Relaxed crystal structures

Cr3Al2Si4 (C2), relaxed in r2SCAN:
{"group": "C2", "cell": {"a": 4.46, "b": 7.816, "c": 6.356, "beta": 90.04}, "sites": [["Cr", "2a", 0, 0.5, 0], ["Cr", "4c", 0.251, 0.2431, 0.3232], ["Si", "2a", 0, 0.1604, 0], ["Si", "2a", 0, 0.8353, 0], ["Al", "4c", 0.2477, 0.9125, 0.3397], ["Si", "4c", 0.248, 0.5829, 0.3313]]}

LiRhAlSi (F-43m), relaxed in r2SCAN:
{"group": "F-43m", "cell": {"a": 5.883}, "sites": [["Li", "4b", 0.5, 0.5, 0.5], ["Rh", "4a", 0, 0, 0], ["Si", "4c", 0.25, 0.25, 0.25], ["Al", "4d", 0.75, 0.75, 0.75]]}

Mo2TcAl2Si4 (C222), relaxed in r2SCAN:
{"group": "C222", "cell": {"a": 4.651, "b": 8.043, "c": 6.539}, "sites": [["Tc", "2b", 0, 0.5, 0], ["Mo", "4k", 0.25, 0.25, 0.3458], ["Al", "4g", 0, 0.1679, 0], ["Si", "8l", 0.2445, 0.9214, 0.3296]]}

MoTcAl2Si2 (P4mm), relaxed in r2SCAN:
{"group": "P4mm", "cell": {"a": 3.17, "c": 8.258}, "sites": [["Mo", "1a", 0, 0, 0], ["Al", "1b", 0.5, 0.5, 0.1835], ["Al", "1a", 0, 0, 0.3647], ["Tc", "1b", 0.5, 0.5, 0.5391], ["Si", "1a", 0, 0, 0.6818], ["Si", "1b", 0.5, 0.5, 0.8496]]}

Mo2TcAl2Si4 (C222), relaxed in PBEsol:
{"group": "C222", "cell": {"a": 4.638, "b": 8.03, "c": 6.529}, "sites": [["Tc", "2b", 0, 0.5, 0], ["Mo", "4k", 0.25, 0.25, 0.3456], ["Al", "4g", 0, 0.1679, 0], ["Si", "8l", 0.245, 0.921, 0.3298]]}

Mo2TcAl2Si4 (I4/mmm), relaxed in PBEsol:
{"group": "I4/mmm", "cell": {"a": 3.185, "c": 24.043}, "sites": [["Tc", "2a", 0, 0, 0], ["Al", "4e", 0, 0, 0.4458], ["Si", "4e", 0, 0, 0.1112], ["Mo", "4e", 0, 0, 0.3314], ["Si", "4e", 0, 0, 0.222]]}

Mo2ReAl2Si4 (C222), relaxed in PBEsol:
{"group": "C222", "cell": {"a": 4.646, "b": 8.036, "c": 6.53}, "sites": [["Re", "2b", 0, 0.5, 0], ["Mo", "4k", 0.25, 0.25, 0.3454], ["Al", "4g", 0, 0.1677, 0], ["Si", "8l", 0.2435, 0.9209, 0.3303]]}

V2ReAl2Si4 (C222), relaxed in PBEsol:
{"group": "C222", "cell": {"a": 4.61, "b": 7.97, "c": 6.431}, "sites": [["Re", "2b", 0, 0.5, 0], ["V", "4k", 0.25, 0.25, 0.3504], ["Al", "4g", 0, 0.1693, 0], ["Si", "8l", 0.2414, 0.9215, 0.3322]]}

V2ReAl2Si4 (C222), relaxed in r2SCAN:
{"group": "C222", "cell": {"a": 4.618, "b": 7.98, "c": 6.44}, "sites": [["Re", "2b", 0, 0.5, 0], ["V", "4k", 0.25, 0.25, 0.3511], ["Al", "4g", 0, 0.1692, 0], ["Si", "8l", 0.2409, 0.9223, 0.3317]]}
